Relaxed structures: Fm-3m LiF(100) on P21/c ZnAs2(100)

8 cells of LiF(100) on 1 of ZnAs2(100), with [010] along [010]; the film is strained by +0.6% and −3.5% in the plane and +1.3% along its normal. The learned potential PET-MAD placed the film on the substrate, for up to three pairs of terminations. DFT then relaxed up to 6 Å on each side of the interface, with the rest of the substrate held and the rest of the film rigid, and the same atoms of each slab alone.

The interface (48 As, 72 F, 72 Li and 24 Zn atoms), relaxed in r2SCAN+rVV10:
216
Lattice="7.6511 0 0 0 7.9776 0 0 0 57.6" pbc="T T F"
As 4.222 0.972 6.806
As 7.254 4.96 6.808
Zn 6.577 0.993 7.353
Zn 4.898 4.982 7.356
As 3.851 2.945 8.231
As 7.62 6.935 8.231
As 7.585 3.022 8.286
As 3.891 7.013 8.289
Zn 1.919 2.98 9.696
Zn 1.904 6.97 9.694
As 5.689 3 9.847
As 5.787 6.988 9.851
As 1.873 0.986 11.031
As 1.952 4.976 11.031
Zn 5.753 1.008 11.198
Zn 5.724 4.994 11.199
As 0.058 0.979 12.631
As 3.74 1.01 12.59
As 0.085 4.999 12.59
As 3.768 4.968 12.631
As 0.574 2.997 13.921
As 3.251 6.986 13.921
Zn 3.054 2.981 13.952
Zn 0.772 6.97 13.952
As 4.4 2.976 15.987
Zn 6.88 2.992 15.956
Zn 4.597 6.981 15.956
As 7.077 6.965 15.987
As 3.911 0.975 17.317
As 7.593 1.005 17.276
As 3.883 4.994 17.276
As 7.566 4.963 17.317
Zn 1.908 0.994 18.739
Zn 1.917 4.983 18.739
As 5.774 0.993 18.867
As 5.702 4.982 18.867
As 1.877 2.989 20.084
As 1.949 6.978 20.084
Zn 5.743 2.989 20.212
Zn 5.734 6.977 20.212
As 3.74 3.008 21.634
As 0.085 6.996 21.634
As 0.058 2.977 21.675
As 3.768 6.966 21.675
Zn 0.772 0.99 22.996
As 3.251 1.006 22.965
As 0.574 4.995 22.965
Zn 3.054 4.979 22.996
Zn 4.597 1.001 24.999
As 7.077 0.985 25.03
As 4.4 4.974 25.03
Zn 6.88 4.99 24.999
As 7.593 3.003 26.32
As 3.883 6.992 26.32
As 3.911 2.972 26.361
As 7.566 6.961 26.361
Zn 1.907 2.989 27.771
Zn 1.912 6.978 27.782
As 5.772 2.999 27.901
As 5.703 6.986 27.906
As 1.951 1.004 29.12
As 1.829 4.978 29.119
Zn 5.732 1.009 29.242
Zn 5.735 4.992 29.243
As 3.726 4.962 30.644
As 0.069 1 30.671
As 3.782 1.047 30.718
As 0.016 5.006 30.74
Zn 2.79 6.99 31.679
Zn 0.956 2.996 31.857
As 3.41 3.03 32.089
As 0.375 7.015 32.081
F 0.145 2.938 34.417
Li 5.833 2.936 34.745
F 3.917 6.925 34.681
Li 0.107 0.91 34.803
F 2.022 0.937 34.773
Li 3.939 0.944 34.832
F 5.853 0.947 34.76
Li 2.046 2.935 34.831
F 2.023 4.935 34.774
Li 3.939 4.924 34.825
F 5.852 4.923 34.76
Li 0.108 4.955 34.811
Li 5.847 6.925 34.775
Li 2.009 6.923 34.856
F 3.943 2.927 34.952
F 0.105 6.916 34.96
Li 2.019 0.943 36.793
F 3.933 0.922 36.817
Li 5.846 0.944 36.776
F 0.107 0.977 36.8
F 1.99 2.936 36.804
Li 3.943 2.936 36.829
F 5.881 2.936 36.796
F 0.107 4.893 36.804
Li 2.02 4.93 36.793
F 3.933 4.947 36.814
Li 5.846 4.928 36.775
Li 0.098 6.924 36.836
F 2.033 6.925 36.824
Li 3.936 6.924 36.811
F 5.828 6.925 36.815
Li 0.104 2.935 36.881
Li 0.102 0.942 38.821
F 2.015 0.945 38.816
Li 3.931 0.936 38.814
F 5.844 0.945 38.815
F 0.105 2.937 38.835
Li 2.019 2.937 38.824
F 3.93 2.937 38.809
Li 5.842 2.937 38.819
Li 0.102 4.932 38.821
F 2.015 4.929 38.816
Li 3.931 4.938 38.814
F 5.844 4.929 38.815
F 0.103 6.926 38.812
Li 2.021 6.926 38.817
F 3.929 6.925 38.827
Li 5.837 6.926 38.813
F 0.102 0.944 40.825
Li 2.014 0.944 40.825
F 3.927 0.944 40.825
Li 5.84 0.944 40.825
Li 0.102 2.938 40.825
F 2.014 2.938 40.825
Li 3.927 2.938 40.825
F 5.84 2.938 40.825
F 0.102 4.932 40.825
Li 2.014 4.932 40.825
F 3.927 4.932 40.825
Li 5.84 4.932 40.825
Li 0.102 6.927 40.825
F 2.014 6.927 40.825
Li 3.927 6.927 40.825
F 5.84 6.927 40.825
Li 0.102 0.944 42.835
F 2.014 0.944 42.835
Li 3.927 0.944 42.835
F 5.84 0.944 42.835
F 0.102 2.938 42.835
Li 2.014 2.938 42.835
F 3.927 2.938 42.835
Li 5.84 2.938 42.835
Li 0.102 4.932 42.835
F 2.014 4.932 42.835
Li 3.927 4.932 42.835
F 5.84 4.932 42.835
F 0.102 6.927 42.835
Li 2.014 6.927 42.835
F 3.927 6.927 42.835
Li 5.84 6.927 42.835
F 0.102 0.944 44.844
Li 2.014 0.944 44.844
F 3.927 0.944 44.844
Li 5.84 0.944 44.844
Li 0.102 2.938 44.844
F 2.014 2.938 44.844
Li 3.927 2.938 44.844
F 5.84 2.938 44.844
F 0.102 4.932 44.844
Li 2.014 4.932 44.844
F 3.927 4.932 44.844
Li 5.84 4.932 44.844
Li 0.102 6.927 44.844
F 2.014 6.927 44.844
Li 3.927 6.927 44.844
F 5.84 6.927 44.844
Li 0.102 0.944 46.854
F 2.014 0.944 46.854
Li 3.927 0.944 46.854
F 5.84 0.944 46.854
F 0.102 2.938 46.854
Li 2.014 2.938 46.854
F 3.927 2.938 46.854
Li 5.84 2.938 46.854
Li 0.102 4.932 46.854
F 2.014 4.932 46.854
Li 3.927 4.932 46.854
F 5.84 4.932 46.854
F 0.102 6.927 46.854
Li 2.014 6.927 46.854
F 3.927 6.927 46.854
Li 5.84 6.927 46.854
F 0.104 0.943 48.866
Li 2.017 0.945 48.874
F 3.929 0.943 48.866
Li 5.843 0.945 48.874
Li 0.104 2.94 48.874
F 2.017 2.938 48.866
Li 3.93 2.94 48.874
F 5.842 2.938 48.866
F 0.104 4.932 48.866
Li 2.017 4.934 48.874
F 3.929 4.932 48.866
Li 5.843 4.934 48.874
Li 0.104 6.928 48.874
F 2.017 6.926 48.866
Li 3.93 6.928 48.874
F 5.842 6.926 48.866
Li 0.105 0.942 50.83
Li 3.93 0.942 50.83
Li 2.018 2.936 50.83
Li 5.843 2.936 50.83
Li 0.105 4.931 50.83
Li 3.93 4.931 50.83
Li 2.018 6.925 50.83
Li 5.843 6.925 50.83
F 2.018 0.944 50.912
F 5.843 0.944 50.912
F 0.105 2.938 50.912
F 3.93 2.938 50.912
F 2.018 4.932 50.912
F 5.843 4.932 50.912
F 0.105 6.927 50.912
F 3.93 6.927 50.912

The strained slab of Fm-3m LiF(100) alone (72 F and 72 Li atoms), relaxed in r2SCAN+rVV10:
144
Lattice="7.6511 0 0 0 7.9776 0 0 0 30.24" pbc="T T F"
Li 0.09 0.953 7.116
F 2.003 0.955 7.057
Li 3.917 0.954 7.117
F 5.829 0.955 7.056
F 0.09 2.949 7.056
Li 2.003 2.948 7.116
F 3.916 2.949 7.056
Li 5.829 2.947 7.116
Li 0.09 4.942 7.116
F 2.003 4.944 7.057
Li 3.916 4.943 7.116
F 5.829 4.944 7.057
F 0.09 6.938 7.057
Li 2.004 6.937 7.117
F 3.916 6.938 7.057
Li 5.828 6.938 7.117
F 0.09 0.956 9.089
Li 2.002 0.953 9.076
F 3.915 0.956 9.09
Li 5.828 0.956 9.081
Li 0.089 2.948 9.078
Li 3.915 2.949 9.078
F 5.828 2.95 9.089
F 2.002 2.95 9.089
F 0.09 4.944 9.089
Li 2.002 4.942 9.078
F 3.915 4.944 9.09
Li 5.828 4.942 9.076
Li 0.089 6.937 9.077
F 2.002 6.939 9.09
Li 3.915 6.935 9.082
F 5.828 6.939 9.09
Li 0.089 0.956 11.1
F 2.002 0.956 11.1
Li 3.914 0.955 11.1
F 5.827 0.956 11.1
Li 2.001 2.949 11.1
Li 5.827 2.95 11.101
F 0.089 2.95 11.1
F 3.915 2.95 11.1
Li 0.088 4.944 11.1
F 2.002 4.945 11.1
Li 3.915 4.943 11.1
F 5.827 4.945 11.1
F 0.089 6.939 11.1
Li 2.001 6.938 11.1
F 3.915 6.939 11.1
Li 5.828 6.938 11.1
F 0.088 0.957 13.112
Li 2.001 0.957 13.112
F 3.914 0.957 13.112
Li 5.827 0.957 13.112
Li 0.088 2.951 13.112
F 2.001 2.951 13.112
Li 3.914 2.951 13.112
F 5.827 2.951 13.112
F 0.088 4.946 13.112
Li 2.001 4.946 13.112
F 3.914 4.946 13.112
Li 5.827 4.946 13.112
Li 0.088 6.94 13.112
F 2.001 6.94 13.112
Li 3.914 6.94 13.112
F 5.827 6.94 13.112
Li 0.088 0.957 15.121
F 2.001 0.957 15.121
Li 3.914 0.957 15.121
F 5.827 0.957 15.121
F 0.088 2.951 15.121
Li 2.001 2.951 15.121
F 3.914 2.951 15.121
Li 5.827 2.951 15.121
Li 0.088 4.946 15.121
F 2.001 4.946 15.121
Li 3.914 4.946 15.121
F 5.827 4.946 15.121
F 0.088 6.94 15.121
Li 2.001 6.94 15.121
F 3.914 6.94 15.121
Li 5.827 6.94 15.121
F 0.088 0.957 17.131
Li 2.001 0.957 17.131
F 3.914 0.957 17.131
Li 5.827 0.957 17.131
Li 0.088 2.951 17.131
F 2.001 2.951 17.131
Li 3.914 2.951 17.131
F 5.827 2.951 17.131
F 0.088 4.946 17.131
Li 2.001 4.946 17.131
F 3.914 4.946 17.131
Li 5.827 4.946 17.131
Li 0.088 6.94 17.131
F 2.001 6.94 17.131
Li 3.914 6.94 17.131
F 5.827 6.94 17.131
Li 0.088 0.957 19.14
F 2.001 0.957 19.14
Li 3.914 0.957 19.14
F 5.827 0.957 19.14
F 0.088 2.951 19.14
Li 2.001 2.951 19.14
F 3.914 2.951 19.14
Li 5.827 2.951 19.14
Li 0.088 4.946 19.14
F 2.001 4.946 19.14
Li 3.914 4.946 19.14
F 5.827 4.946 19.14
F 0.088 6.94 19.14
Li 2.001 6.94 19.14
F 3.914 6.94 19.14
Li 5.827 6.94 19.14
F 0.09 0.956 21.153
Li 2.004 0.958 21.16
F 3.916 0.956 21.153
Li 5.829 0.958 21.16
Li 0.091 2.953 21.16
F 2.003 2.951 21.153
Li 3.916 2.953 21.16
F 5.829 2.951 21.153
F 0.09 4.945 21.153
Li 2.004 4.947 21.16
F 3.916 4.945 21.153
Li 5.829 4.947 21.16
Li 0.091 6.941 21.16
F 2.003 6.939 21.153
Li 3.916 6.941 21.16
F 5.829 6.939 21.153
Li 0.091 0.955 23.116
Li 3.917 0.955 23.116
Li 2.004 2.949 23.116
Li 5.83 2.949 23.116
Li 0.091 4.944 23.116
Li 3.917 4.944 23.116
Li 2.004 6.938 23.116
Li 5.83 6.938 23.116
F 2.004 0.957 23.198
F 5.83 0.957 23.198
F 0.091 2.951 23.198
F 3.917 2.951 23.198
F 2.004 4.946 23.198
F 5.83 4.946 23.198
F 0.091 6.94 23.198
F 3.917 6.94 23.198
